Relaxed structures: Im-3m Fe(110) on Fd-3m MgAl2O4(110)

8 cells of Fe(110) on 1 of MgAl2O4(110), with [001] along [1-10]; the film is strained by −0.2% and −0.2% in the plane and +0.2% along its normal. The learned potential PET-MAD placed the film on the substrate, for up to three pairs of terminations. DFT then relaxed up to 6 Å on each side of the interface, with the rest of the substrate held and the rest of the film rigid, and the same atoms of each slab alone.

The interface (Al28Fe48Mg14O56), relaxed in r2SCAN+rVV10:
146
Lattice="5.7005 0 0 0 8.0617 0 0 0 44.8" pbc="T T F"
O 3.697 4.549 6.54
O 2.929 1.198 6.745
Al 3.006 3.001 6.873
Mg 2.95 5.984 7.739
O 1.476 2.97 7.803
Mg 5.477 4.125 7.792
O 1.402 7.169 7.948
Al 1.571 0.89 8.02
O 4.378 7.204 8.056
Al 4.166 0.88 8.161
O 4.21 2.736 8.204
O 0.067 0.906 9.08
Al 0.059 6.991 9.232
O 2.78 1.151 9.362
Al 2.868 3.035 9.507
O 2.862 4.902 9.488
O 0.004 5.119 9.46
Mg 0.008 1.99 10.744
O 1.563 3.14 10.802
Al 1.419 5.048 10.768
Al 4.286 5.063 10.781
O 1.259 6.923 10.772
O 4.456 6.942 10.793
Mg 2.849 7.974 10.847
O 4.139 3.13 10.853
O 2.85 4.93 12.055
O 0 5.147 12.055
Al 2.85 3.023 12.209
Al 0 7.054 12.209
O 0 0.899 12.362
O 2.85 1.116 12.362
Al 1.425 1.008 13.634
Al 4.275 1.008 13.634
O 1.578 2.915 13.634
O 4.122 2.915 13.634
Mg 0 4.031 13.634
Mg 2.85 6.046 13.634
O 1.272 7.162 13.634
O 4.429 7.162 13.634
O 0 0.899 14.906
O 2.85 1.116 14.906
Al 2.85 3.023 15.059
Al 0 7.054 15.059
O 2.85 4.93 15.212
O 0 5.147 15.212
Mg 2.85 0 16.484
Mg 0 2.015 16.484
O 1.578 3.131 16.484
O 4.122 3.131 16.484
Al 1.425 5.039 16.484
Al 4.275 5.039 16.484
O 1.272 6.946 16.484
O 4.429 6.946 16.484
O 2.85 4.93 17.756
O 0 5.147 17.756
Al 2.85 3.023 17.909
Al 0 7.054 17.909
O 0 0.899 18.062
O 2.85 1.116 18.062
Al 1.425 1.008 19.334
Al 4.275 1.008 19.334
O 1.578 2.915 19.334
O 4.122 2.915 19.334
Mg 0 4.031 19.334
Mg 2.85 6.046 19.334
O 1.272 7.162 19.334
O 4.429 7.162 19.334
O 0 0.899 20.606
O 2.85 1.116 20.606
Al 2.85 3.023 20.759
Al 0 7.054 20.759
O 2.85 4.93 20.913
O 0 5.147 20.913
Mg 2.85 8 22.143
Mg 0 2.015 22.195
O 1.571 3.136 22.154
O 4.128 3.135 22.155
Al 1.417 5.046 22.194
Al 4.283 5.046 22.194
O 1.254 6.931 22.194
O 4.446 6.931 22.195
Al 2.849 3.034 23.514
O 2.85 4.919 23.461
O 5.699 5.111 23.53
O 2.849 1.144 23.658
Al 5.699 7.003 23.721
O 5.699 0.949 23.837
Al 1.493 0.942 24.905
Al 4.206 0.943 24.907
O 1.557 2.875 24.942
O 4.141 2.871 24.945
Mg 2.849 6.092 25.039
O 1.336 7.229 24.961
O 4.363 7.229 24.964
Mg 5.696 4.041 25.235
Al 2.847 3.068 26.204
O 2.845 1.086 26.276
O 2.873 4.849 26.552
Fe 1.374 0.115 27.873
Fe 4.243 0.119 27.866
Fe 5.672 6.159 28.018
Fe 5.663 2.135 28.09
Fe 1.35 4.111 28.1
Fe 4.284 4.118 28.104
Fe 2.796 6.118 28.087
Fe 2.811 2.051 28.309
Fe 2.811 0.072 30.02
Fe 5.659 0.084 29.991
Fe 2.81 4.119 30.122
Fe 5.661 4.137 30.108
Fe 1.378 6.147 30.075
Fe 4.243 6.147 30.065
Fe 1.358 2.1 30.15
Fe 4.263 2.101 30.151
Fe 1.38 0.083 32.083
Fe 4.241 0.083 32.083
Fe 2.81 2.094 32.126
Fe 5.661 2.098 32.135
Fe 1.382 4.122 32.129
Fe 4.239 4.123 32.129
Fe 2.811 6.139 32.091
Fe 5.661 6.138 32.096
Fe 2.81 0.08 34.13
Fe 5.661 0.08 34.13
Fe 1.385 2.096 34.13
Fe 4.236 2.096 34.13
Fe 2.81 4.111 34.13
Fe 5.661 4.111 34.13
Fe 1.385 6.127 34.13
Fe 4.236 6.127 34.13
Fe 1.385 0.08 36.153
Fe 4.236 0.08 36.153
Fe 2.81 2.096 36.153
Fe 5.661 2.096 36.153
Fe 1.385 4.111 36.153
Fe 4.236 4.111 36.153
Fe 2.81 6.127 36.153
Fe 5.661 6.127 36.153
Fe 2.81 0.08 38.175
Fe 5.661 0.08 38.175
Fe 1.385 2.096 38.175
Fe 4.236 2.096 38.175
Fe 2.81 4.111 38.175
Fe 5.661 4.111 38.175
Fe 1.385 6.127 38.175
Fe 4.236 6.127 38.175

The strained slab of Im-3m Fe(110) alone (Fe48), relaxed in r2SCAN+rVV10:
48
Lattice="5.7005 0 0 0 8.0617 0 0 0 24" pbc="T T F"
Fe 2.847 1.874 6.953
Fe 5.697 1.874 6.953
Fe 1.422 3.889 6.953
Fe 4.272 3.889 6.953
Fe 2.847 5.905 6.953
Fe 5.697 5.905 6.953
Fe 1.422 7.92 6.953
Fe 4.272 7.92 6.953
Fe 1.422 1.874 8.959
Fe 4.272 1.874 8.959
Fe 2.847 3.889 8.959
Fe 5.697 3.889 8.959
Fe 1.422 5.905 8.959
Fe 4.272 5.905 8.959
Fe 2.847 7.92 8.959
Fe 5.697 7.92 8.959
Fe 2.847 1.874 10.984
Fe 5.697 1.874 10.984
Fe 1.422 3.89 10.984
Fe 4.272 3.89 10.984
Fe 2.847 5.905 10.984
Fe 5.697 5.905 10.984
Fe 1.422 7.92 10.984
Fe 4.272 7.92 10.984
Fe 1.422 1.874 13.011
Fe 4.272 1.874 13.011
Fe 2.847 3.89 13.011
Fe 5.697 3.89 13.011
Fe 1.422 5.905 13.011
Fe 4.272 5.905 13.011
Fe 2.847 7.92 13.011
Fe 5.697 7.92 13.011
Fe 2.847 1.874 15.034
Fe 5.697 1.874 15.034
Fe 1.422 3.89 15.034
Fe 4.272 3.89 15.034
Fe 2.847 5.905 15.034
Fe 5.697 5.905 15.034
Fe 1.422 7.92 15.034
Fe 4.272 7.92 15.034
Fe 1.422 1.874 17.056
Fe 4.272 1.874 17.056
Fe 2.847 3.89 17.056
Fe 5.697 3.89 17.056
Fe 1.422 5.905 17.056
Fe 4.272 5.905 17.056
Fe 2.847 7.92 17.056
Fe 5.697 7.92 17.056
